Relaxed structures from a DFT study of an O vacancy holding one H in amorphous In-Ga-Zn oxide (In:Ga:Zn = 4:2:3)

They can include metastable forms and reference structures, such as a clean host or a free molecule. Learned potentials proposed many of the starting structures, and made any amorphous part.

A periodic cell (Ga16HIn32O95Zn24, charge +1), relaxed in r2SCAN:
168
Lattice="12.8314 0 0 0 12.8314 0 0 0 12.8314" pbc="T T T"
O 11.668 1.567 0.017
O 4.792 2.726 0.108
Zn 7.324 9.435 0.207
In 6.745 1.8 0.319
O 0.699 12.273 0.274
O 12.377 4.462 0.436
O 2.185 9.348 0.42
O 5.443 10.177 0.387
O 9.532 12.573 0.423
Zn 0.573 1.352 0.68
Zn 4.034 8.877 0.653
O 8.668 2.723 0.757
O 6.344 5.601 0.776
Zn 8.402 6.162 0.8
O 5.717 0.172 1.023
In 1.716 4.4 1.095
O 1.963 6.518 1.058
In 3.714 1.085 1.151
O 1.996 2.339 1.157
O 7.86 7.921 1.227
O 11.765 7.139 1.424
Zn 5.228 4.136 1.458
In 10.293 1.582 1.599
Zn 11.342 9.106 1.639
In 1.64 10.921 1.633
O 7.687 10.652 1.774
O 3.525 11.756 2.14
O 9.097 5.066 2.219
In 11.316 5.042 2.307
Zn 6.395 7.035 2.28
O 4.671 7.851 2.27
In 5.719 11.238 2.276
O 6.496 2.917 2.383
O 3.586 4.483 2.435
Zn 3.457 6.386 2.424
In 9.374 11.62 2.367
O 11.242 12.687 2.414
O 0.314 9.465 2.581
Ga 8.288 3.341 2.711
In 0.766 7.368 2.694
O 11.072 3.038 2.92
Zn 8.105 8.938 2.947
O 0.564 5.18 2.998
O 10.012 9.636 2.998
O 8.77 1.504 3.236
O 3.934 1.498 3.264
O 1.145 11.97 3.483
Zn 5.844 1.521 3.682
O 6.13 9.658 3.744
O 7.662 7.134 3.826
Ga 12.312 12.667 3.862
Zn 3.481 3.249 4.01
O 10.808 6.244 3.996
O 2.58 7.333 3.964
Ga 9.007 5.913 4.115
O 5.597 12.384 4.12
In 4.367 8.578 4.25
In 3.337 12.393 4.18
O 1.632 2.788 4.406
O 8.704 4.059 4.445
O 8.629 11.736 4.365
Ga 0.723 4.343 4.608
In 0.602 10.07 4.622
O 2.947 10.176 4.738
O 0.129 7.909 4.853
Ga 8.331 0.663 4.995
In 10.536 2.777 4.972
Zn 9.999 10.154 4.973
O 11.657 11.294 4.984
O 12.361 1.154 5.145
O 6.912 2.002 5.289
O 5.348 7.088 5.286
In 6.769 10.928 5.329
O 12 4.095 5.563
Ga 1.24 1.602 5.75
O 4.169 3.662 5.79
O 2.349 0.16 5.934
Zn 5.043 5.337 5.895
In 11.264 7.044 5.882
O 9.822 1.102 5.963
Zn 7.67 3.655 6.048
O 1.581 5.17 6.042
O 9.13 6.62 6.048
In 1.753 7.199 5.995
O 8.215 9.444 6.019
In 7.179 7.516 6.174
Zn 11.255 12.691 6.447
O 11.005 9.06 6.546
O 5.1 10.393 6.479
Ga 3.223 9.99 6.607
O 7.366 12.639 6.574
O 1.055 10.274 6.681
O 6.847 5.227 6.758
O 3.341 8.161 6.869
Zn 6.099 1.471 6.953
O 9.446 3.544 6.99
O 1.27 2.5 7.393
In 2.874 4.08 7.456
Zn 9.374 5.42 7.54
In 12.524 4.079 7.575
Ga 12.55 9.386 7.625
Zn 9.404 9.505 7.625
Zn 1.719 12.086 7.612
O 11.351 5.891 7.739
O 0.52 7.745 7.735
O 10.079 11.585 7.807
O 4.75 0.531 7.901
O 4.366 5.566 7.886
O 12.621 12.709 7.914
Ga 8.395 12.271 8.072
O 6.122 7.906 8.238
O 3.147 10.836 8.243
Ga 4.33 7.373 8.29
In 5.242 11.383 8.304
O 6.481 2.698 8.52
O 11.706 2.496 8.668
O 7.265 10.992 8.739
In 9.628 2.619 8.792
In 6.284 4.806 8.776
O 1.277 4.962 8.751
Ga 0.36 1.377 9.105
O 8.442 0.933 9.161
Ga 3.807 1.38 9.237
O 8.411 5.077 9.196
O 8.975 8.566 9.232
O 11.838 9.937 9.222
Ga 11.499 11.771 9.209
O 2.158 0.503 9.252
In 12.799 6.58 9.329
O 3.516 3.186 9.385
O 3.299 7.736 9.764
In 6.952 9.165 9.838
Zn 3.16 9.645 9.899
Ga 6.878 1.623 10.012
Zn 1.81 3.905 10.285
O 5.062 10.425 10.252
H 4.972 1.263 10.385
In 8.968 6.64 10.405
O 12.524 12.787 10.475
O 11.958 5.144 10.597
O 1.603 10.387 10.646
O 10.216 11.65 10.647
O 0.784 2.367 10.704
O 5.46 5.136 10.666
O 9.963 2.796 10.838
In 10.226 9.533 10.836
O 10.677 7.559 11.119
In 1.698 12.348 11.13
O 0.675 7.437 11.229
O 7.171 7.467 11.167
O 6.866 0.217 11.345
O 7.152 2.902 11.341
Zn 4.342 3.725 11.336
In 11.892 3.231 11.461
O 8.16 10.097 11.468
Zn 8.504 12.038 11.597
In 2.629 6.819 11.667
Ga 8.747 3.618 11.899
O 2.608 4.699 11.864
Ga 5.894 6.393 11.933
Zn 0.651 9.348 11.93
In 5.219 11.787 11.909
O 3.444 0.018 12.118
O 9.216 5.352 12.117
In 11.94 6.386 12.306
O 4.44 7.379 12.35
In 11.47 12.205 12.353
O 11.642 9.975 12.624

A periodic cell (Ga16HIn32O95Zn24, charge +1), relaxed in HSE06:
168
Lattice="12.8314 0 0 0 12.8314 0 0 0 12.8314" pbc="T T T"
O 11.657 1.586 0.003
O 4.799 2.73 0.112
Zn 7.32 9.438 0.207
In 6.737 1.805 0.326
O 0.705 12.284 0.273
O 12.373 4.494 0.422
O 2.184 9.38 0.423
O 5.437 10.197 0.385
O 9.556 12.565 0.429
Zn 0.578 1.374 0.629
Zn 4.032 8.886 0.643
O 8.669 2.698 0.745
O 6.32 5.621 0.782
Zn 8.38 6.151 0.816
O 5.714 0.183 1.019
In 3.716 1.095 1.148
O 2.003 2.357 1.125
In 1.719 4.41 1.083
O 1.941 6.517 1.053
O 7.849 7.924 1.233
O 11.78 7.139 1.442
Zn 5.234 4.136 1.465
In 10.299 1.575 1.589
Zn 11.36 9.111 1.641
In 1.639 10.932 1.64
O 7.685 10.672 1.771
O 3.521 11.763 2.149
O 9.101 5.057 2.226
In 11.317 5.048 2.305
Zn 6.388 7.051 2.285
O 4.661 7.862 2.274
In 5.722 11.248 2.269
O 6.513 2.919 2.382
O 3.583 4.499 2.418
Zn 3.436 6.403 2.41
In 9.371 11.622 2.37
O 11.226 12.693 2.433
O 0.333 9.454 2.594
Ga 8.305 3.333 2.711
In 0.762 7.361 2.707
O 11.06 3.045 2.892
Zn 8.11 8.941 2.936
O 0.557 5.179 2.996
O 10.011 9.649 2.99
O 8.787 1.51 3.24
O 3.941 1.5 3.254
O 1.14 11.946 3.486
Zn 5.849 1.522 3.685
O 6.123 9.671 3.737
O 7.672 7.126 3.828
Ga 12.311 12.644 3.863
Zn 3.468 3.255 3.987
O 10.808 6.224 4.008
O 2.574 7.339 3.967
Ga 9.008 5.902 4.125
O 5.595 12.38 4.112
In 4.37 8.58 4.241
In 3.349 12.39 4.173
O 1.624 2.79 4.383
O 8.723 4.048 4.45
O 8.621 11.743 4.359
Ga 0.721 4.342 4.603
In 0.609 10.06 4.624
O 2.96 10.168 4.741
In 10.542 2.762 4.932
O 0.127 7.903 4.865
Ga 8.34 0.663 5
Zn 9.998 10.152 4.971
O 11.661 11.278 4.987
O 12.378 1.13 5.137
O 6.92 1.991 5.298
O 5.357 7.118 5.294
In 6.768 10.926 5.321
O 12.005 4.046 5.548
Ga 1.252 1.603 5.726
O 4.143 3.701 5.763
O 2.36 0.16 5.912
O 9.838 1.114 5.95
Zn 5.048 5.358 5.903
In 11.26 7.034 5.878
O 1.561 5.181 6.038
In 1.751 7.201 5.992
O 8.216 9.441 6.02
Zn 7.691 3.652 6.056
O 9.13 6.61 6.058
In 7.189 7.513 6.171
Zn 11.269 12.69 6.449
O 5.11 10.406 6.479
O 11.009 9.034 6.554
Ga 3.24 9.98 6.6
O 7.383 12.629 6.572
O 1.048 10.258 6.673
O 6.839 5.218 6.751
O 3.332 8.154 6.874
Zn 6.124 1.454 6.975
O 9.437 3.54 7.032
O 1.299 2.511 7.354
In 2.878 4.08 7.436
In 12.541 4.045 7.545
Zn 9.399 5.419 7.571
Ga 12.553 9.368 7.625
Zn 9.412 9.483 7.632
Zn 1.719 12.086 7.597
O 11.389 5.865 7.705
O 0.536 7.739 7.748
O 10.083 11.582 7.813
O 4.768 0.521 7.93
O 4.368 5.562 7.894
O 12.623 12.691 7.93
Ga 8.396 12.246 8.072
O 6.119 7.923 8.236
O 3.148 10.837 8.223
Ga 4.336 7.37 8.287
In 5.238 11.374 8.303
O 6.478 2.695 8.539
O 11.73 2.465 8.633
O 1.271 4.926 8.745
O 7.255 10.981 8.728
In 9.671 2.547 8.768
In 6.295 4.809 8.772
Ga 0.345 1.344 9.147
O 8.444 0.917 9.151
Ga 3.805 1.378 9.242
O 8.372 5.186 9.192
O 11.832 9.916 9.22
Ga 11.506 11.744 9.213
O 2.15 0.512 9.271
In 0.007 6.537 9.301
O 8.989 8.576 9.262
O 3.514 3.181 9.364
O 3.307 7.73 9.763
In 6.956 9.173 9.833
Zn 3.166 9.642 9.881
Ga 6.889 1.612 10.013
O 5.06 10.441 10.246
Zn 1.832 3.868 10.273
H 4.935 1.261 10.425
In 8.928 6.669 10.464
O 12.539 12.766 10.481
O 11.915 5.204 10.601
O 1.615 10.386 10.639
O 0.738 2.387 10.714
O 5.482 5.135 10.668
O 10.233 11.648 10.656
O 9.972 2.838 10.801
In 10.213 9.544 10.859
In 1.713 12.325 11.138
O 0.667 7.437 11.212
O 7.128 7.507 11.185
O 6.857 0.207 11.333
O 7.152 2.873 11.346
Zn 4.354 3.733 11.333
O 10.548 7.6 11.319
In 11.875 3.285 11.469
O 8.152 10.109 11.466
In 2.615 6.811 11.649
Zn 8.508 12.039 11.616
O 2.604 4.705 11.847
Ga 8.739 3.598 11.889
Ga 5.872 6.404 11.936
Zn 0.661 9.357 11.929
In 5.216 11.793 11.905
O 3.441 0.006 12.134
O 9.144 5.331 12.118
In 11.945 6.429 12.311
O 4.405 7.365 12.358
In 11.482 12.208 12.354
O 11.662 10.001 12.633

A periodic cell (Ga16In32O96Zn24), relaxed in r2SCAN:
168
Lattice="12.8314 0 0 0 12.8314 0 0 0 12.8314" pbc="T T T"
O 4.801 2.693 0.113
Zn 7.302 9.464 0.178
In 6.759 1.775 0.337
O 5.449 10.313 0.309
O 0.734 12.291 0.262
O 12.393 4.484 0.395
O 2.196 9.347 0.427
O 9.604 12.541 0.443
Zn 0.591 1.397 0.587
Zn 4.077 8.96 0.573
O 8.666 2.715 0.723
O 6.31 5.626 0.743
Zn 8.387 6.169 0.769
O 1.971 6.512 1.021
O 2.013 2.34 1.148
In 1.734 4.395 1.081
In 3.729 1.068 1.212
O 7.839 7.935 1.193
Zn 5.234 4.14 1.442
O 11.799 7.145 1.429
O 5.805 0.418 1.526
In 10.311 1.583 1.57
Zn 11.366 9.11 1.638
In 1.658 10.929 1.633
O 7.694 10.659 1.756
O 9.12 5.089 2.19
O 4.68 7.895 2.21
O 3.539 11.733 2.183
In 11.333 5.055 2.282
Zn 6.395 7.038 2.254
In 5.725 11.255 2.268
O 6.517 3.035 2.413
O 3.588 4.499 2.421
Zn 3.485 6.41 2.358
In 9.387 11.618 2.375
O 11.253 12.691 2.418
O 0.333 9.46 2.59
Ga 8.307 3.366 2.693
In 0.789 7.37 2.686
O 11.115 3.049 2.87
Zn 8.094 8.942 2.921
O 0.579 5.187 2.986
O 10.014 9.627 2.988
O 8.829 1.537 3.228
O 3.899 1.49 3.326
Zn 5.876 1.421 3.5
O 1.144 11.938 3.476
O 6.157 9.65 3.734
O 7.671 7.125 3.802
O 2.61 7.328 3.934
Ga 12.321 12.647 3.858
Zn 3.491 3.252 4.004
O 10.83 6.256 3.979
Ga 9.029 5.92 4.099
In 4.388 8.575 4.207
O 5.558 12.324 4.195
In 3.361 12.389 4.233
O 1.627 2.804 4.396
O 8.761 4.066 4.429
O 8.617 11.744 4.356
Ga 0.722 4.357 4.604
In 0.624 10.07 4.637
O 0.156 7.896 4.849
O 2.985 10.157 4.784
In 10.553 2.734 4.911
Ga 8.319 0.665 4.991
Zn 10.001 10.123 4.966
O 11.649 11.278 4.982
O 12.327 1.163 5.112
O 6.921 1.987 5.189
O 5.353 7.075 5.253
In 6.771 10.92 5.348
O 11.994 4.076 5.546
Ga 1.211 1.604 5.716
O 4.167 3.659 5.784
O 2.175 0.077 5.875
Zn 5.052 5.325 5.877
In 11.294 7.006 5.875
O 9.814 1.092 5.964
Zn 7.689 3.619 5.997
O 1.576 5.182 6.045
O 9.145 6.603 6.037
In 1.793 7.208 5.975
O 8.236 9.427 6.004
In 7.186 7.489 6.162
Zn 11.227 12.665 6.436
O 11.014 9.014 6.543
Ga 3.337 9.975 6.632
O 5.182 10.362 6.576
O 7.361 12.652 6.584
O 6.853 5.183 6.721
O 1.027 10.238 6.697
Zn 6.02 1.523 6.832
O 3.374 8.141 6.885
O 9.446 3.512 6.987
O 4.478 0.59 7.388
O 1.273 2.49 7.362
In 2.872 4.054 7.439
Zn 9.384 5.388 7.523
In 12.504 4.015 7.566
Ga 12.544 9.338 7.63
Zn 9.417 9.474 7.614
Zn 1.652 12.027 7.577
O 11.377 5.85 7.721
O 0.542 7.707 7.723
O 10.065 11.533 7.805
O 4.372 5.513 7.88
O 12.565 12.685 7.912
Ga 8.388 12.244 8.068
O 6.158 7.818 8.204
O 3.152 10.873 8.224
Ga 4.36 7.319 8.289
In 5.229 11.579 8.306
O 6.503 2.62 8.471
O 11.683 2.46 8.692
In 6.298 4.718 8.748
O 7.232 11.009 8.746
In 9.567 2.561 8.777
O 1.292 4.862 8.777
Ga 3.769 1.291 8.941
Ga 0.315 1.319 9.146
O 2.109 0.477 9.222
O 8.436 0.85 9.229
O 8.406 5.064 9.169
O 8.996 8.537 9.221
O 11.84 9.887 9.234
Ga 11.493 11.722 9.209
In 0.043 6.512 9.296
O 3.588 3.062 9.394
O 3.269 7.681 9.723
In 6.94 9.154 9.774
Zn 3.179 9.606 9.833
O 5.168 0.44 9.893
Ga 6.801 1.457 10.004
O 5.064 10.296 10.158
Zn 1.897 3.788 10.293
In 8.942 6.62 10.401
O 12.557 12.732 10.472
O 5.454 5.134 10.631
O 11.87 5.197 10.57
O 1.663 10.383 10.643
O 0.752 2.348 10.727
O 10.244 11.624 10.661
O 9.931 2.791 10.81
In 10.212 9.513 10.849
O 7.146 7.477 11.125
In 1.763 12.345 11.135
O 0.676 7.435 11.198
O 7.067 2.836 11.266
Zn 4.416 3.679 11.33
O 10.521 7.571 11.338
In 11.852 3.269 11.422
O 8.164 10.08 11.437
In 2.638 6.796 11.648
In 5.218 11.807 11.643
O 6.967 0.206 11.664
Zn 8.553 11.994 11.664
Ga 8.659 3.568 11.836
O 2.645 4.677 11.844
Ga 5.88 6.405 11.893
Zn 0.686 9.357 11.92
O 9.09 5.299 12.075
O 3.478 12.803 12.22
In 11.956 6.419 12.297
O 4.439 7.424 12.302
In 11.517 12.186 12.355
O 11.693 9.971 12.63
O 11.669 1.579 12.804

A periodic cell (Ga16HIn32O95Zn24, charge -1), relaxed in r2SCAN:
168
Lattice="12.8314 0 0 0 12.8314 0 0 0 12.8314" pbc="T T T"
O 4.956 2.6 0.007
O 3.323 12.358 0.055
Zn 7.306 9.326 0.227
O 0.681 12.293 0.192
Zn 0.625 1.433 0.273
O 12.399 4.541 0.398
O 2.179 9.293 0.368
O 5.492 10.177 0.402
O 9.501 12.553 0.456
O 8.422 2.589 0.708
O 6.321 5.582 0.741
Zn 4.055 8.901 0.652
Zn 8.398 6.079 0.826
O 2.013 2.349 1.034
In 1.757 4.392 1.095
O 2.032 6.498 1.061
In 3.794 1.238 1.2
O 7.893 7.854 1.278
Zn 5.364 4.014 1.391
O 11.834 7.181 1.459
In 1.845 10.999 1.516
O 5.831 0.436 1.611
In 10.222 1.605 1.563
Zn 11.412 9.161 1.673
O 7.735 10.614 1.778
O 9.107 4.95 2.228
O 4.713 7.791 2.203
In 11.37 5.013 2.287
Zn 6.419 6.956 2.299
In 5.796 11.208 2.328
O 3.648 4.4 2.381
In 9.386 11.633 2.428
O 11.242 12.703 2.368
Zn 3.53 6.305 2.453
O 0.403 9.518 2.577
O 3.693 10.885 2.596
In 0.825 7.416 2.654
O 6.364 3.199 2.796
Ga 8.18 3.287 2.799
O 11.15 3.004 2.852
O 0.626 5.194 2.973
Zn 8.146 8.911 2.95
O 10.041 9.621 3.029
O 8.775 1.494 3.242
O 3.868 1.338 3.313
O 1.247 11.997 3.389
Zn 5.924 1.36 3.509
O 7.718 7.014 3.806
O 6.252 9.579 3.82
Ga 12.389 12.678 3.756
O 10.864 6.211 3.943
O 2.611 7.345 3.905
Zn 3.609 3.171 3.967
Ga 9.083 5.799 4.125
In 4.33 8.697 4.068
O 1.73 2.828 4.331
In 3.384 12.24 4.253
O 5.584 12.28 4.255
O 8.663 11.713 4.414
O 8.789 3.98 4.517
Ga 0.819 4.371 4.59
In 0.651 10.105 4.635
O 0.183 7.926 4.844
In 10.602 2.724 4.891
O 11.687 11.327 4.899
O 2.922 10.074 5.002
Zn 10.038 10.155 4.988
Ga 8.281 0.625 5.132
O 12.402 1.162 5.054
O 5.247 7.114 5.167
O 6.909 1.958 5.278
In 6.777 10.877 5.439
O 12.076 4.066 5.501
Ga 1.292 1.606 5.635
O 4.305 3.514 5.828
Zn 5.039 5.34 5.832
In 11.335 7.033 5.822
O 2.263 0.09 5.902
In 7.201 7.433 5.905
O 9.851 1.11 5.959
O 1.698 5.211 6.017
O 9.236 6.591 5.996
In 1.832 7.256 5.963
O 8.178 9.335 6.063
Zn 7.736 3.591 6.178
Zn 11.225 12.64 6.386
O 10.97 9.026 6.525
Zn 5.518 1.983 6.627
O 6.883 5.346 6.557
O 7.401 12.536 6.601
O 0.836 10.365 6.726
Ga 3.45 9.927 6.762
O 5.245 10.37 6.773
O 9.592 3.582 7.014
O 3.37 8.111 7.008
O 1.36 2.581 7.214
In 2.907 4.017 7.472
In 12.602 4.04 7.514
Zn 9.525 5.465 7.53
Zn 9.376 9.425 7.639
Zn 1.547 12.031 7.566
O 4.58 0.702 7.684
O 11.502 5.878 7.679
O 0.563 7.774 7.726
Ga 12.471 9.363 7.66
O 4.331 5.497 7.82
O 9.97 11.456 7.815
O 12.373 12.73 7.957
O 6.573 3.077 8.088
Ga 8.335 12.241 8.136
O 3.079 10.867 8.268
Ga 4.231 7.255 8.424
O 6.065 7.548 8.5
In 5.141 11.61 8.511
In 6.386 5.189 8.66
In 9.744 2.635 8.783
O 11.825 2.597 8.818
O 1.333 4.834 8.827
O 8.489 1.026 9.036
O 7.149 11.147 9.006
O 1.851 0.516 9.136
Ga 3.572 1.211 9.12
O 8.475 5.217 9.123
Ga 11.359 11.706 9.228
Ga 0.152 1.241 9.336
In 0.152 6.54 9.305
O 8.938 8.559 9.284
O 11.742 9.868 9.276
Ga 6.87 1.898 9.469
O 3.563 3.002 9.504
H 5.875 0.803 9.818
O 3.053 7.607 9.772
In 6.889 9.121 9.85
Zn 3.114 9.559 9.878
O 5.016 10.136 10.245
O 4.01 12.696 10.334
Zn 1.868 3.755 10.374
In 8.959 6.635 10.5
O 12.481 12.667 10.519
O 5.521 5.157 10.605
O 11.843 5.285 10.567
O 1.59 10.371 10.627
O 10.094 11.679 10.682
O 9.924 2.836 10.829
O 0.733 2.315 10.937
In 10.14 9.561 10.911
O 7.111 2.771 11.097
In 1.917 12.291 11.144
O 0.637 7.465 11.24
Zn 4.487 3.687 11.273
O 7.187 7.492 11.27
In 11.81 3.367 11.464
O 10.417 7.639 11.52
O 8.104 10.079 11.514
In 2.595 6.822 11.76
In 5.155 11.668 11.809
Zn 8.316 11.983 11.764
Ga 8.593 3.508 11.888
O 2.689 4.681 11.868
Ga 5.875 6.397 11.921
Zn 0.611 9.401 11.936
O 9.095 5.229 12.116
In 11.926 6.482 12.32
O 4.449 7.449 12.259
In 11.44 12.221 12.377
O 11.632 10.008 12.647
In 6.801 1.273 12.745
O 11.588 1.632 12.808

A periodic cell (Ga16HIn32O95Zn24, charge -1), relaxed in HSE06:
168
Lattice="12.8314 0 0 0 12.8314 0 0 0 12.8314" pbc="T T T"
O 4.966 2.619 0.011
Zn 7.283 9.35 0.232
O 0.697 12.277 0.21
Zn 0.637 1.409 0.305
O 12.39 4.541 0.416
O 2.165 9.33 0.399
O 5.466 10.209 0.394
O 9.528 12.535 0.46
Zn 4.04 8.918 0.638
O 8.449 2.579 0.686
O 6.308 5.604 0.749
Zn 8.373 6.065 0.845
O 2.021 2.358 1.036
In 1.759 4.389 1.095
O 1.999 6.492 1.054
In 3.806 1.238 1.191
O 7.878 7.862 1.272
Zn 5.368 4.022 1.402
O 11.83 7.165 1.453
O 5.84 0.455 1.598
In 10.219 1.593 1.565
In 1.768 10.982 1.565
Zn 11.404 9.143 1.67
O 7.705 10.631 1.788
O 9.111 4.946 2.241
O 4.692 7.817 2.22
In 11.369 5.002 2.295
Zn 6.405 6.986 2.295
In 5.766 11.232 2.319
O 3.645 4.423 2.373
Zn 3.5 6.329 2.424
In 9.366 11.631 2.422
O 11.21 12.704 2.408
O 3.644 11.107 2.507
O 0.386 9.48 2.603
In 0.807 7.39 2.673
O 6.386 3.214 2.795
Ga 8.196 3.289 2.824
O 11.132 3.001 2.851
Zn 8.136 8.922 2.934
O 0.617 5.184 2.981
O 10.027 9.633 3.013
O 8.775 1.502 3.236
O 3.879 1.364 3.298
O 1.186 11.957 3.43
Zn 5.934 1.37 3.495
O 7.736 7.018 3.801
O 6.208 9.595 3.811
Ga 12.345 12.656 3.795
O 2.597 7.332 3.919
Zn 3.594 3.184 3.955
O 10.876 6.193 3.953
Ga 9.094 5.795 4.129
In 4.346 8.633 4.12
In 3.385 12.276 4.243
O 5.578 12.285 4.246
O 1.721 2.824 4.331
O 8.646 11.719 4.397
O 8.809 3.98 4.536
Ga 0.812 4.362 4.596
In 0.642 10.094 4.64
In 10.608 2.715 4.881
O 0.176 7.912 4.864
O 11.665 11.305 4.936
O 2.958 10.071 4.952
Zn 10.015 10.152 4.981
Ga 8.282 0.621 5.135
O 12.402 1.149 5.072
O 5.287 7.098 5.18
O 6.922 1.955 5.282
In 6.763 10.881 5.422
O 12.081 4.031 5.511
Ga 1.291 1.603 5.633
O 4.296 3.523 5.823
In 11.332 7.02 5.831
O 2.266 0.09 5.888
O 9.856 1.115 5.946
Zn 5.066 5.329 5.857
In 7.236 7.422 5.891
O 1.693 5.21 6.012
O 9.25 6.577 5.999
In 1.813 7.245 5.977
O 8.176 9.334 6.048
Zn 7.753 3.587 6.206
Zn 11.217 12.639 6.416
O 10.97 9.002 6.539
Zn 5.517 2.005 6.62
O 6.903 5.36 6.571
O 7.42 12.514 6.59
Ga 3.454 9.923 6.724
O 0.853 10.326 6.709
O 5.246 10.372 6.762
O 3.369 8.105 6.977
O 9.584 3.573 7.065
O 1.383 2.585 7.201
In 2.907 4.023 7.461
In 12.611 4.017 7.513
Zn 9.537 5.457 7.555
Zn 9.378 9.431 7.641
Zn 1.554 12.016 7.559
O 4.593 0.704 7.661
O 11.521 5.855 7.672
O 0.567 7.758 7.748
Ga 12.477 9.344 7.654
O 4.328 5.495 7.822
O 9.963 11.47 7.838
O 12.397 12.691 7.971
O 6.57 3.108 8.087
Ga 8.318 12.239 8.143
O 3.076 10.842 8.234
Ga 4.226 7.257 8.409
O 6.05 7.551 8.517
In 5.126 11.6 8.497
In 6.389 5.219 8.667
O 11.84 2.54 8.764
In 9.78 2.576 8.786
O 1.333 4.824 8.81
O 8.467 1.032 9.032
O 7.126 11.16 9.009
Ga 3.597 1.203 9.104
O 8.454 5.298 9.13
O 1.869 0.515 9.162
Ga 11.375 11.686 9.238
In 0.151 6.515 9.305
O 8.919 8.587 9.295
O 11.745 9.857 9.264
Ga 0.165 1.22 9.355
Ga 6.866 1.936 9.468
O 3.56 2.988 9.504
H 5.824 0.893 9.844
O 3.066 7.6 9.767
In 6.881 9.131 9.85
Zn 3.126 9.555 9.866
O 4.07 12.632 10.229
O 5.026 10.116 10.251
Zn 1.864 3.739 10.358
In 8.923 6.668 10.53
O 12.495 12.65 10.532
O 5.522 5.166 10.611
O 11.911 5.259 10.594
O 1.613 10.371 10.632
O 10.119 11.665 10.692
O 9.96 2.871 10.815
O 0.714 2.317 10.931
In 10.14 9.558 10.911
O 7.144 2.786 11.097
In 1.943 12.281 11.134
O 0.648 7.452 11.238
Zn 4.481 3.691 11.264
O 7.157 7.515 11.283
In 11.826 3.359 11.507
O 10.454 7.629 11.465
O 8.119 10.075 11.522
In 2.59 6.792 11.737
In 5.173 11.688 11.776
Zn 8.331 11.978 11.774
Ga 8.621 3.515 11.882
O 2.672 4.673 11.86
Ga 5.857 6.407 11.926
Zn 0.628 9.395 11.932
O 9.081 5.245 12.119
In 11.938 6.479 12.318
O 4.413 7.424 12.289
In 11.456 12.206 12.379
O 11.638 10.003 12.647
In 6.796 1.305 12.74
O 11.599 1.616 12.83
O 3.364 12.476 12.75
